Relaxed point defects in Ba2Sc2O5 (Ima2)

Each is one defect in a periodic cell, named by the atoms that it adds and removes. Nearby atoms may have rearranged, and its site needn't be the most stable one. Unless it was free, the lattice is the bulk crystal's, which may come from another functional.

Sc in place of one O atom (Ba20O49Sc21, charge +5), loosely relaxed in r2SCAN:
90
Lattice="-8.1557 3.0321 8.9024 8.1557 3.0321 8.9024 -8.1557 9.0964 -2.9675" pbc="T T T"
Sc -3.983 6.263 -0.138
O -5.91 5.736 0.052
Ba -6.14 8.6 0.089
O -3.941 7.728 1.182
O -8.132 7.58 1.404
Sc -4.219 2.691 2.72
Ba -6.311 5.967 2.842
Ba -1.971 6.431 2.841
Sc -4.13 8.867 2.769
O -6.08 9.357 2.814
O -10.393 8.851 2.905
Sc -8.2 9.007 2.912
O -2.204 9.39 2.935
O -2.678 3.868 3.048
Sc -0.735 3.499 3.133
O -0.118 1.614 3.352
O -4.153 7.421 4.072
O -12.391 11.12 4.078
O -8.302 10.647 4.219
O -8.07 7.591 4.31
O 0.062 4.624 4.447
O -0.113 7.602 4.381
Ba -6.316 3.024 5.668
Sc -8.217 6.208 5.671
Sc -4.112 6.376 5.685
Ba 1.789 2.965 5.762
O -6.017 5.675 5.804
Ba -1.948 8.908 5.832
Ba -10.014 9.133 5.813
Ba -6.307 9.199 5.755
Sc -0.013 6.093 5.917
Sc -0.359 11.727 5.894
O -5.964 11.815 5.923
Sc -12.218 11.869 5.934
O -2.237 5.815 5.954
O 2.237 6.356 5.958
O -2.38 11.584 5.999
Ba -1.955 3.167 6.114
O 4.087 3.963 6.801
O -4.192 7.874 6.968
O -12.249 10.22 7.042
O 0.094 4.539 7.337
O -8.039 7.576 7.271
O -8.29 10.565 7.281
O -0.15 7.594 7.355
O 0.162 10.557 7.372
Ba -6.066 6.301 8.296
Sc 4.022 3.403 8.676
Ba -9.984 6.18 8.698
Sc -4.099 8.74 8.734
Sc -8.136 9.191 8.708
Sc 0.041 3.068 8.808
O -2.167 3.273 8.841
Ba -1.859 5.986 8.84
Ba 1.77 6.114 8.806
Ba -6.345 12.066 8.815
Ba -9.985 12.174 8.8
O -10.232 8.721 8.938
Sc -0.081 9.003 8.855
O -2.22 9.347 8.871
O -5.995 9.359 8.867
Ba -1.96 11.919 8.886
O -8.041 4.522 9.047
O -5.362 4.045 9.674
O 4.135 5.047 9.779
O -4.132 7.183 9.906
O -4.094 13.292 9.899
O 0.114 4.535 10.295
O -0.172 7.559 10.334
O -8.25 10.588 10.278
O -8.015 13.585 10.277
O -7.747 6.957 10.469
Sc -6.914 5.06 10.748
Sc -3.991 6.364 11.686
Ba -1.879 9.107 11.742
Sc -4.113 12.583 11.735
Sc -0.023 6.024 11.766
O 2.114 6.362 11.824
Ba -6.348 9.139 11.794
Sc -8.093 12.127 11.773
O -2.145 5.736 11.868
O -5.924 11.797 11.864
O -5.513 5.261 12.208
O -4.105 8.006 12.809
O -7.984 13.752 13.193
O -0.183 7.569 13.393
Ba -1.88 5.908 14.602
Sc -4.084 8.663 14.641
Ba -6.309 11.993 14.758
O -2.186 9.358 14.877

Sc in place of one O atom (Ba20O49Sc21, charge -1), loosely relaxed in r2SCAN:
90
Lattice="-8.1557 3.0321 8.9024 8.1557 3.0321 8.9024 -8.1557 9.0964 -2.9675" pbc="T T T"
Sc -4.078 6.215 -0.296
Ba -6.279 9.082 -0.126
Ba -1.805 3.165 0.037
O -6.05 5.89 0.006
O -4.078 7.676 1.154
O -0.163 1.479 1.47
O -8.069 7.593 1.454
O -8.363 10.551 1.463
Sc -4.078 2.657 2.766
Ba -6.235 6.012 2.83
Ba -1.92 6.011 2.828
Sc -4.077 8.701 2.783
Sc -7.964 9.102 2.933
O -5.929 9.424 2.91
O -2.223 9.422 2.906
Sc -0.064 2.974 2.961
O -2.247 3.367 2.997
O -10.789 8.584 3.268
O -4.077 7.199 4.078
O 0.041 4.554 4.418
O -7.967 7.557 4.373
O -0.189 7.556 4.373
O -8.217 10.605 4.372
Ba 1.87 3.022 5.799
Sc -8.029 6.071 5.848
Sc -0.127 6.071 5.848
Sc -4.078 6.472 5.886
Ba -9.957 9.121 5.891
Ba -6.327 9.127 5.947
Ba -1.828 9.126 5.945
Sc -12.233 11.991 5.855
Ba -6.435 3.138 5.957
Ba -1.721 3.137 5.957
O -5.907 11.729 6.03
O -2.25 11.727 6.025
O -5.957 5.792 6.054
O -2.2 5.789 6.05
O -4.078 2.335 6.854
O 4.078 4.002 6.939
O -4.077 8.109 6.952
O -12.234 10.374 6.971
O -8.444 4.579 7.337
O 0.288 4.579 7.338
O -8.15 7.565 7.308
O -0.007 7.565 7.309
O -8.246 10.595 7.357
O 0.089 10.595 7.357
O -6.098 3.261 8.802
O -2.057 3.26 8.803
Sc 4.078 3.347 8.794
Sc -8.192 9.087 8.82
Sc 0.036 9.088 8.82
Ba -10.034 12.114 8.776
Sc 0.081 3.02 8.855
Sc 8.075 3.02 8.854
Ba -6.421 5.957 8.876
Ba -1.735 5.955 8.875
Ba 1.806 6.196 8.939
Sc -4.078 8.679 8.892
O -10.261 8.921 8.908
O -6.013 9.255 8.872
O -2.142 9.255 8.873
Ba -6.357 11.964 8.864
Ba -1.796 11.965 8.864
O -4.078 6.896 9.704
O 4.077 5 9.837
O -4.078 13.125 9.751
O -8.14 7.506 10.314
O -0.015 7.506 10.314
O 0.165 4.512 10.373
O -8.241 10.625 10.355
O -7.946 13.583 10.366
Sc -4.078 6.052 11.47
Ba -6.533 8.98 11.696
Ba -1.622 8.979 11.695
Sc -4.08 12.825 11.68
Sc -8.345 12.133 11.835
O -6.043 5.931 11.92
O -2.112 5.928 11.917
Sc 0.064 6.007 11.864
O 2.249 6.403 11.903
O -5.526 11.618 12.175
Sc -4.079 10.302 12.952
O -0.042 7.587 13.321
O -8.094 13.636 13.274
O -5.549 9.435 14.25
O -2.608 9.438 14.251
Ba -1.869 6.052 14.701
Ba -6.356 12.154 14.795
Sc -4.078 8.973 15.408

Sc in place of one O atom (Ba20O49Sc21, charge -3), loosely relaxed in r2SCAN:
90
Lattice="-8.1557 3.0321 8.9024 8.1557 3.0321 8.9024 -8.1557 9.0964 -2.9675" pbc="T T T"
Sc -4.078 6.274 -0.255
Ba -6.305 9.158 -0.083
Ba -1.862 3.135 -0.031
O -6.028 5.857 -0.006
O -4.078 7.636 1.229
O -8.114 7.59 1.434
O -8.446 10.551 1.44
O -0.229 1.478 1.455
Sc -4.077 8.876 2.729
Sc -4.077 2.663 2.776
Sc -0.125 2.993 2.929
Ba -6.22 6.109 2.862
Ba -1.935 6.109 2.86
Sc -8.069 9.088 2.936
O -6.058 9.324 2.885
O -2.094 9.323 2.878
O -2.29 3.441 2.979
O -10.776 8.552 3.26
O -12.233 11.399 3.931
O -4.077 7.391 4.121
O 0.008 4.526 4.402
O -7.994 7.556 4.363
O -0.161 7.555 4.363
O -8.307 10.6 4.383
O 2.207 6.31 5.572
Ba 1.891 2.963 5.775
Sc -8.215 6.07 5.832
Sc 0.061 6.069 5.832
Ba -6.418 3.206 5.95
Ba -1.737 3.205 5.948
Sc -4.078 6.512 5.868
Ba -9.998 9.039 5.92
Ba -6.336 9.078 5.914
Ba -1.821 9.075 5.913
Sc -12.234 11.992 5.857
Sc -8.095 12.108 5.884
Sc -0.062 12.107 5.883
O -5.943 5.814 6.017
O -2.215 5.811 6.014
O -5.929 11.706 5.979
O -2.228 11.703 5.976
O 4.078 4.087 6.954
O -4.077 8.092 7.021
O -12.233 10.443 7.035
O -8.134 7.568 7.323
O -0.023 7.568 7.322
O -8.41 4.543 7.351
O 0.253 4.545 7.352
O -8.271 10.598 7.361
O 0.113 10.597 7.361
Sc 4.078 3.302 8.74
Sc -8.202 9.086 8.828
Sc 0.046 9.086 8.828
Ba -6.311 11.932 8.829
Ba -1.845 11.932 8.83
Ba -10.007 12.188 8.819
O -6.046 3.368 8.865
O -2.11 3.371 8.867
Ba -6.44 6.018 8.859
Ba -1.717 6.02 8.859
Ba 1.863 6.167 8.872
O -10.284 8.888 8.897
O -6.02 9.217 8.874
O -2.135 9.217 8.875
Sc -4.078 8.653 8.952
O -4.079 6.853 9.782
O -4.078 13.163 9.812
O 4.077 4.886 9.903
O -8.176 7.526 10.307
O 0.022 7.526 10.307
O -8.195 10.622 10.336
O -7.863 13.584 10.342
O 0.23 4.512 10.358
Sc -4.078 6.161 11.648
Ba -6.52 8.906 11.718
Ba -1.637 8.907 11.717
Sc -4.079 12.816 11.715
O -2.038 5.948 11.842
O -6.118 5.951 11.845
Sc 0.126 6.026 11.831
Sc -8.239 12.119 11.838
O 2.293 6.476 11.887
O -5.539 11.585 12.166
Sc -4.079 10.249 12.733
O -0.008 7.56 13.303
O -8.005 13.63 13.286
O -2.207 9.343 14.475
Ba -1.889 5.994 14.676
Ba -6.312 12.074 14.825
Sc -4.077 8.919 15.075

Sc in place of one O atom (Ba20O49Sc21, charge +2, atomic moments summing to 0.4 μB), loosely relaxed in r2SCAN:
90
Lattice="-8.1557 3.0321 8.9024 8.1557 3.0321 8.9024 -8.1557 9.0964 -2.9675" pbc="T T T"
Sc -4.078 6.328 -0.283
Ba -6.283 9.168 -0.119
Ba -1.738 3.122 0.049
O -5.98 5.806 0.041
O -4.078 7.942 0.956
O -7.983 7.613 1.444
O -0.092 1.506 1.467
O -8.297 10.558 1.464
Sc -4.078 2.553 2.714
Ba -1.917 5.945 2.849
Sc -4.077 8.682 2.767
Ba -6.239 5.946 2.851
Sc -7.892 9.113 2.942
Sc -0.053 2.983 2.965
O -2.25 3.274 3.002
O -5.88 9.473 2.97
O -2.273 9.471 2.967
O -10.829 8.426 3.28
O -12.235 11.261 3.779
O -4.078 7.107 3.961
O 0.03 4.559 4.418
O -7.947 7.563 4.382
O -0.21 7.562 4.383
O -8.265 10.615 4.384
Sc -12.233 11.79 5.69
Ba 1.841 3.046 5.845
Sc -4.079 6.505 5.827
Ba -6.41 3.121 5.917
Ba -1.746 3.12 5.919
Sc -7.966 6.071 5.869
Sc -0.192 6.07 5.869
Ba -9.925 9.065 5.862
O -5.925 5.783 6.033
O -2.234 5.781 6.03
Ba -6.338 9.185 5.964
Ba -1.817 9.184 5.964
O -2.205 11.813 6.047
O -5.952 11.815 6.05
Sc 4.077 5.895 6.67
O -12.233 10.178 6.824
O 4.077 3.941 6.925
O -4.078 8.154 6.893
O -8.362 4.57 7.348
O 0.205 4.57 7.347
O -8.139 7.578 7.318
O -0.017 7.576 7.318
O -8.309 10.604 7.368
O 0.154 10.604 7.367
Sc 4.077 3.356 8.806
Sc -4.077 8.685 8.817
Sc -8.234 9.093 8.828
Sc 0.079 9.093 8.827
Ba -6.422 11.971 8.847
Ba -1.733 11.971 8.847
Ba -10.028 12.2 8.785
Sc 0.023 3.036 8.859
O -5.956 3.343 8.877
O -2.198 3.341 8.876
Ba -6.398 6.004 8.875
Ba -1.758 6.003 8.874
Ba 1.738 6.152 8.949
O -10.332 8.838 8.943
O -5.997 9.289 8.909
O -2.156 9.288 8.907
O -4.078 12.967 9.631
O 4.077 5.118 9.689
O -4.078 6.887 9.671
O -8.139 7.506 10.324
O -0.016 7.506 10.324
O -8.327 10.645 10.346
O 0.092 4.54 10.37
O -8.013 13.59 10.366
Sc -4.078 6.591 11.591
Sc -4.079 12.65 11.584
Ba -6.625 9.045 11.713
Ba -1.531 9.047 11.712
Sc -8.416 12.144 11.844
Sc 0.052 6.015 11.868
O 2.252 6.308 11.907
O -5.92 5.925 11.959
O -2.236 5.923 11.955
O -5.484 11.458 12.187
Sc -4.077 10.112 12.997
O -0.034 7.592 13.32
O -8.044 13.647 13.286
O -5.499 9.449 14.384
O -2.657 9.452 14.386
Ba -1.84 6.076 14.747
Ba -6.386 12.095 14.765
Sc -0.023 6.067 17.761

Sc in place of one O atom (Ba20O49Sc21, charge +4, atomic moments summing to 0.4 μB), loosely relaxed in r2SCAN:
90
Lattice="-8.1557 3.0321 8.9024 8.1557 3.0321 8.9024 -8.1557 9.0964 -2.9675" pbc="T T T"
Sc -4.115 6.438 -0.136
O -6.017 5.854 -0.007
Ba -6.402 9.13 0.075
O -4.09 8.018 1.039
O -0.134 1.45 1.476
O -8.132 7.639 1.469
O -8.282 10.595 1.492
Sc -3.807 2.621 2.533
O -5.383 3.73 2.564
Ba -6.365 6.12 2.773
Sc -4.06 8.721 2.871
Sc 0.022 3.038 2.971
O -2.063 3.338 2.96
Ba -1.813 6.003 2.97
Sc -8.104 9.145 3.003
O -5.948 9.375 3.002
O -10.519 8.931 3.121
O -2.163 9.379 3.11
O -4.164 7.124 4.046
O -12.671 11.408 3.999
O 0.149 4.576 4.424
O -0.061 7.624 4.427
O -8.261 10.618 4.443
O -8.001 7.531 4.461
Sc -4.085 6.269 5.814
Sc -12.07 11.806 5.843
Ba 1.783 2.96 5.872
Ba -1.79 3.103 5.883
O -2.197 5.771 5.928
Sc 0.089 6.039 5.92
Sc -8.232 6.062 5.878
Ba -1.919 8.922 5.892
Ba -9.918 9.031 5.941
Ba -6.308 9.165 5.91
O -2.375 11.576 5.938
O 2.272 6.353 6.037
O -5.95 11.833 5.995
Sc -0.462 12.037 6.135
O -5.725 5.129 6.267
O 4.119 3.863 6.698
O -12.273 10.222 6.92
O -4.158 7.832 7.008
Sc -6.448 3.581 7.391
O 0.133 4.528 7.374
O -7.958 7.58 7.355
O -0.154 7.594 7.385
O -8.251 10.595 7.401
O 0.074 10.59 7.376
O -8.147 4.556 7.556
Sc 4.031 3.374 8.601
Ba -1.853 5.995 8.728
Ba -9.871 6.236 8.838
Sc -4.065 8.709 8.77
Ba -6.343 11.979 8.793
Sc 0.057 3.042 8.864
O -2.122 3.263 8.859
Ba 1.803 6.189 8.918
O -10.373 8.836 8.89
Sc -8.162 9.125 8.883
Sc -0.09 9.09 8.868
O -2.246 9.452 8.914
Ba -9.978 12.088 8.877
Ba -6.326 6.299 9.013
O -5.939 9.363 8.961
Ba -1.858 12.056 9.078
O 4.213 5.046 9.577
O -4.009 7.13 9.936
O -4.133 13.342 9.889
O -0.276 7.567 10.348
O -8.106 13.591 10.272
O 0.078 4.6 10.356
O -8.03 7.604 10.368
O -8.28 10.64 10.367
Sc -0.416 6.045 11.72
Sc -4.126 6.483 11.772
Ba -1.847 9.267 11.84
O -5.956 11.884 11.825
Sc -8.12 12.075 11.784
Sc -4.176 12.702 11.791
O -5.96 5.756 11.868
Ba -6.338 9.197 11.85
O -2.353 5.629 11.99
O -4.073 8.158 12.809
O -0.057 7.542 13.289
O -7.613 14.069 13.391
Ba 2.044 5.953 13.64
Sc -4.05 8.653 14.699
Ba -1.714 5.938 14.808
O -2.137 9.305 14.909
Ba -6.378 12.038 14.856

Sc in place of one O atom (Ba20O49Sc21, charge -2, atomic moments summing to 0.4 μB), loosely relaxed in r2SCAN:
90
Lattice="-8.1557 3.0321 8.9024 8.1557 3.0321 8.9024 -8.1557 9.0964 -2.9675" pbc="T T T"
Sc -4.077 6.347 -0.254
Ba -6.296 9.178 -0.117
Ba -1.85 3.119 -0.016
O -5.975 5.809 0.019
O -4.078 7.78 1.119
O -8.071 7.587 1.442
O -8.413 10.55 1.448
O -0.232 1.484 1.452
Sc -4.077 8.846 2.729
Sc -4.077 2.631 2.795
Sc -0.119 2.987 2.932
Ba -6.257 6.078 2.893
Ba -1.898 6.077 2.894
Sc -8.026 9.093 2.941
O -2.291 3.421 3.007
O -6.016 9.354 2.956
O -2.138 9.354 2.951
O -10.792 8.548 3.28
O -12.234 11.424 3.885
O -4.078 7.313 4.054
O 0.032 4.535 4.402
O -8.013 7.557 4.369
O -0.143 7.556 4.369
O -8.286 10.593 4.391
O 2.282 6.361 5.544
Ba 1.876 2.963 5.758
Sc -8.233 6.077 5.838
Sc 0.076 6.076 5.838
Sc -4.079 6.522 5.845
Sc -12.234 12.01 5.834
Ba -10.008 9.086 5.906
Ba -6.354 9.071 5.942
Ba -1.801 9.07 5.942
Sc -8.086 12.107 5.884
Sc -0.072 12.106 5.883
Ba -6.442 3.202 5.961
Ba -1.715 3.201 5.961
O -5.955 5.834 6.014
O -2.204 5.832 6.012
O -5.904 11.689 6.035
O -2.254 11.687 6.033
O 4.078 3.977 6.963
O -4.078 8.125 6.972
O -12.233 10.425 6.985
O -8.441 4.55 7.349
O 0.284 4.549 7.349
O -8.174 7.572 7.321
O 0.018 7.571 7.321
O -8.294 10.595 7.371
O 0.137 10.596 7.371
O -6.076 3.331 8.821
O -2.08 3.331 8.821
Sc 4.077 3.325 8.797
Sc -8.23 9.082 8.835
Sc 0.074 9.082 8.835
Ba -10.015 12.211 8.787
Ba -6.428 6.015 8.86
Ba -1.728 6.016 8.86
Ba 1.851 6.15 8.885
Sc -4.078 8.691 8.91
O -10.336 8.842 8.924
O -6.047 9.207 8.857
O -2.109 9.206 8.858
Ba -6.346 11.922 8.854
Ba -1.809 11.921 8.855
O -4.078 6.938 9.794
O -4.077 13.105 9.776
O 4.078 4.965 9.876
O -8.183 7.515 10.307
O 0.029 7.515 10.306
O -8.24 10.619 10.344
O 0.232 4.517 10.354
O -7.896 13.584 10.351
Sc -4.077 6.177 11.631
Ba -6.502 8.92 11.695
Ba -1.655 8.92 11.696
Sc -4.079 12.812 11.698
O -6.111 5.926 11.829
O -2.044 5.928 11.828
Sc 0.121 6.02 11.835
Sc -8.282 12.126 11.843
O 2.295 6.456 11.912
O -5.522 11.582 12.184
Sc -4.08 10.257 12.809
O -0.031 7.569 13.303
O -8.026 13.625 13.294
O -2.281 9.393 14.447
Ba -1.873 5.997 14.66
Ba -6.304 12.119 14.809
Sc -4.077 8.788 15.061

Sc in place of one Ba atom (Ba19O50Sc21, charge +1), loosely relaxed in r2SCAN:
90
Lattice="-8.1557 3.0321 8.9024 8.1557 3.0321 8.9024 -8.1557 9.0964 -2.9675" pbc="T T T"
Sc -4.177 6.59 -0.228
Ba -1.839 3.159 -0.123
O -5.901 5.661 0.004
Sc -6.766 9.531 0.198
O -4.447 8.303 0.74
O -7.75 7.834 1.281
O -8.1 10.569 1.391
O 0.185 1.369 1.679
Sc -4.179 8.756 2.657
Sc -4.089 2.625 2.781
Sc -0.183 3.097 2.942
Ba -6.356 5.993 2.92
Ba -1.816 6.062 2.917
O -10.342 8.768 2.906
O -2.27 9.366 2.877
O -2.207 3.307 3.013
Sc -8.125 9.084 2.984
O -5.958 9.448 3.15
O -4.097 7.102 3.799
O -12.183 11.14 3.84
O 0.171 4.528 4.371
O -8.046 7.535 4.365
O -0.138 7.558 4.386
O -8.31 10.644 4.399
Sc -4.082 6.499 5.694
Sc -12.242 11.735 5.736
Ba 1.823 2.972 5.916
Ba -6.351 3.1 5.903
Ba -1.769 3.131 5.943
O -2.236 5.779 5.917
Sc -8.158 6.057 5.9
Sc 0.01 6.078 5.894
O 2.214 6.337 5.937
Ba -9.954 9.028 5.867
Ba -6.366 9.181 5.907
Ba -1.781 9.172 5.905
Sc -16.209 12.086 5.936
O -5.931 5.792 5.956
O -5.936 11.848 5.992
O -2.221 11.829 6.069
O -12.236 10.041 6.748
O -4.068 8.11 6.843
O 4.104 4.029 6.881
O 0.105 4.545 7.365
O -8.32 4.564 7.442
O -8.081 7.613 7.371
O -0.101 7.62 7.361
O -8.31 10.603 7.384
O 0.222 10.596 7.378
Sc -4.102 8.659 8.74
O -5.944 3.314 8.754
Sc 4.089 3.423 8.753
Ba -6.366 5.959 8.819
Ba 1.809 6.093 8.835
Sc 0.191 9.126 8.846
Ba -1.819 11.967 8.843
Ba -10.018 12.221 8.847
Sc -0.019 3.048 8.882
O -2.241 3.367 8.926
Ba -1.77 6.05 8.864
Sc -8.179 9.118 8.86
O -5.957 9.365 8.945
Ba -6.383 12.044 8.861
O -10.47 8.901 8.992
O -2.276 9.399 9.012
O 4.095 5.105 9.802
O -4.133 6.991 9.836
O -4.076 13.086 9.764
O 0.125 4.579 10.342
O -8.04 7.487 10.335
O -8.288 10.627 10.338
O -8.023 13.625 10.342
O -0.077 7.631 10.356
Sc -4.024 6.302 11.696
Sc -4.048 12.519 11.655
Sc 0.027 6.07 11.843
Ba -1.828 9.102 11.813
Ba -6.362 9.194 11.8
Sc -8.193 12.138 11.816
O -2.139 5.811 11.869
O 2.249 6.371 11.932
O -5.894 11.82 11.903
O -5.549 5.089 12.105
O -4.14 7.965 12.783
O -0.123 7.595 13.337
O -8.067 13.656 13.31
Sc -4.094 8.664 14.629
Ba -6.339 12.033 14.718
Ba -1.78 5.99 14.816
O -2.259 9.401 14.851

One O vacancy (Ba48O119Sc48, charge +2), relaxed in r2SCAN:
215
Lattice="-16.3114 0 0 0 -12.1286 11.8699 -8.1557 3.0321 14.8374" pbc="T T T"
O -16.168 -1.458 1.454
Sc -12.222 -2.646 2.774
Ba -6.364 -0.073 2.914
Ba -9.941 0.072 2.915
O -5.916 -2.735 3.006
O -2.229 -2.739 3.009
Ba -1.823 -0.163 2.976
Ba -14.449 0.013 2.971
O -12.217 -1 3.879
O -16.177 -1.506 4.402
O -8.278 -1.494 4.403
Sc -4.077 -5.668 5.738
Sc -4.078 0.402 5.733
Sc -12.216 -0.403 5.761
Ba -14.509 -3.116 5.893
Ba -9.939 -3.107 5.883
Ba -6.364 -2.959 5.882
Ba -1.781 -2.973 5.894
O -18.53 -0.295 5.923
Sc -16.3 -0.016 5.897
Sc -8.15 0 5.898
O -14.074 0.304 5.939
O -14.077 -5.772 5.969
O -10.384 -5.764 5.973
O -5.917 -0.297 5.97
O -10.38 0.306 5.984
O -4.072 -4.005 6.816
O -12.229 -2.061 6.832
O -16.424 -4.522 7.371
O -8.028 -4.531 7.373
O -16.182 -1.52 7.36
O -8.274 -1.535 7.37
Sc -12.224 -8.7 8.692
Sc -4.077 -3.427 8.704
Sc -12.225 -2.629 8.721
Ba -6.362 -6.145 8.848
Ba -1.788 -6.113 8.828
Ba -14.51 -5.973 8.83
Ba -9.942 -5.994 8.849
Ba -6.353 -0.08 8.836
Ba -9.938 0.069 8.834
O -5.918 -8.811 8.948
O -14.079 -3.32 8.949
O -10.384 -3.337 8.948
Sc -16.309 -3.02 8.87
Sc -8.15 -3.041 8.862
O -18.537 -2.726 8.93
O -5.92 -2.73 8.94
Ba -18.101 -0.064 8.852
Ba -14.519 0.071 8.86
O -2.227 -8.785 8.976
O -12.243 -7.062 9.808
O -4.074 -5.088 9.783
O -12.222 -0.959 9.789
O -20.392 0.998 9.808
O -8.28 -7.564 10.339
O -16.177 -7.541 10.324
O -16.432 -4.566 10.343
O -8.021 -4.572 10.336
O -16.192 -1.488 10.336
O -8.277 -1.498 10.336
O -16.433 1.497 10.331
O -8.019 1.493 10.339
O -0.106 -10.59 10.487
Sc -4.036 -11.724 11.693
Ba -14.428 -9.078 11.714
Sc -12.216 -6.436 11.679
Sc -4.078 -5.658 11.67
Sc -12.223 -0.391 11.679
Sc -20.395 0.411 11.693
Ba -9.94 -9.169 11.817
Ba -6.368 -9.024 11.819
Ba -1.836 -8.949 11.752
Sc -8.15 -6.066 11.833
Sc -16.302 -6.044 11.813
Ba -14.522 -3.089 11.814
Ba -9.94 -3.113 11.809
Ba -6.358 -2.978 11.807
Ba -18.102 -2.942 11.816
Sc -16.308 0.009 11.84
Sc -8.142 -0.041 11.801
O -10.421 -11.83 11.911
O -18.536 -6.362 11.905
O -5.917 -6.363 11.907
O -14.085 -5.774 11.919
O -10.375 -5.75 11.901
O -18.547 -0.279 11.917
O -5.919 -0.321 11.914
O -14.074 0.299 11.905
O -10.377 0.321 11.936
O -14.145 -11.752 12.025
O -4.063 -10.048 12.738
O -12.225 -2.059 12.748
O -12.202 -8.085 12.773
O -4.067 -4.003 12.754
O -20.433 2.074 12.79
O -8.032 -10.594 13.307
O -16.183 -7.736 13.257
O -8.28 -7.603 13.309
O -16.438 -4.555 13.312
O -8.03 -4.53 13.309
O -16.191 -1.538 13.302
O -8.28 -1.533 13.308
O -16.427 1.543 13.309
O -7.983 1.521 13.282
Sc -4.046 -9.495 14.629
Sc -12.255 -8.717 14.634
Sc -20.384 -3.439 14.644
Sc -12.229 -2.626 14.637
Sc -20.43 2.668 14.67
Sc -8.095 2.876 14.664
O -14.14 -9.437 14.752
Sc -8.152 -9.099 14.802
O -18.453 -8.854 14.802
Ba -18.108 -6.107 14.772
Ba -6.366 -6.144 14.781
Ba -9.955 -6.009 14.782
Ba -14.494 -5.933 14.771
Sc -8.163 -3.052 14.798
Sc -16.319 -3.014 14.807
Ba -22.647 -0.14 14.788
Ba -18.106 -0.054 14.787
Ba -9.944 0.045 14.788
Ba -14.521 0.082 14.784
O -10.41 -9.404 14.875
Sc -16.257 -8.936 14.939
O -5.89 -8.801 14.872
O -14.076 -3.325 14.87
O -10.387 -3.332 14.876
O -18.541 -2.732 14.875
O -5.92 -2.747 14.885
O -14.038 2.742 14.885
O -10.28 2.826 14.952
O -4.064 -11.153 15.71
O -12.266 -7.074 15.733
O -20.376 -5.111 15.709
O -12.222 -0.96 15.712
O -20.411 1.004 15.736
O -16.416 -10.661 16.125
O -8.028 -10.629 16.271
O -8.277 -7.563 16.271
O -16.144 -7.542 16.285
O -16.435 -4.575 16.268
O -8.035 -4.568 16.275
O -16.182 -1.494 16.269
O -8.276 -1.474 16.263
O -16.43 1.501 16.27
Sc -12.239 -6.467 17.613
Sc -20.381 -5.671 17.605
Sc -12.236 -0.411 17.61
Ba -9.943 -9.168 17.741
Ba -6.362 -9.019 17.742
Ba -14.493 -9.181 17.819
Ba -18.102 -9.032 17.783
O -18.535 -6.386 17.823
O -5.92 -6.358 17.843
Sc -8.156 -6.066 17.766
Sc -16.305 -6.027 17.804
O -14.08 -5.756 17.848
O -10.391 -5.771 17.834
Ba -14.522 -3.097 17.757
Ba -9.944 -3.114 17.75
Ba -22.675 -2.975 17.753
Ba -18.096 -2.947 17.754
O -22.235 -0.3 17.836
O -18.535 -0.303 17.827
Sc -16.304 0.004 17.772
Sc -8.134 -0.021 17.781
O -4.069 -10.072 18.689
O -12.228 -8.124 18.702
O -20.38 -4.006 18.678
O -12.23 -2.073 18.683
O -16.428 -10.586 19.201
O -8.021 -10.586 19.242
O -16.179 -7.603 19.234
O -8.282 -7.597 19.249
O -16.438 -4.53 19.243
O -8.035 -4.527 19.242
O -16.184 -1.536 19.241
O -8.273 -1.534 19.236
Sc -20.385 -9.488 20.574
Sc -12.224 -8.7 20.587
Sc -20.381 -3.432 20.568
Sc -8.156 -9.1 20.723
Ba -22.676 -6.127 20.706
Ba -18.094 -6.139 20.73
Ba -14.513 -5.989 20.735
Ba -9.945 -5.988 20.712
Sc -16.308 -3.027 20.746
Sc -8.153 -3.033 20.734
O -14.075 -9.4 20.789
O -10.379 -9.399 20.829
Sc -16.309 -9.09 20.751
O -18.533 -8.801 20.789
O -5.918 -8.781 20.82
O -14.076 -3.336 20.811
O -10.38 -3.329 20.814
O -20.385 -5.093 21.646
O -12.221 -7.045 21.675
O -16.183 -7.569 22.21
O -8.284 -7.564 22.245
O -24.342 -4.575 22.215
O -16.431 -4.574 22.21
Ba -9.941 -9.164 23.646
Ba -22.65 -9.011 23.597
Sc -12.229 -6.467 23.558
Ba -14.514 -9.166 23.7
Ba -18.106 -9.031 23.702
Sc -16.31 -6.067 23.711
Sc -8.155 -6.042 23.7
O -22.23 -6.372 23.778
O -18.544 -6.375 23.768
O -12.2 -8.133 24.64
O -16.189 -7.607 25.18
Sc -16.306 -9.092 26.678
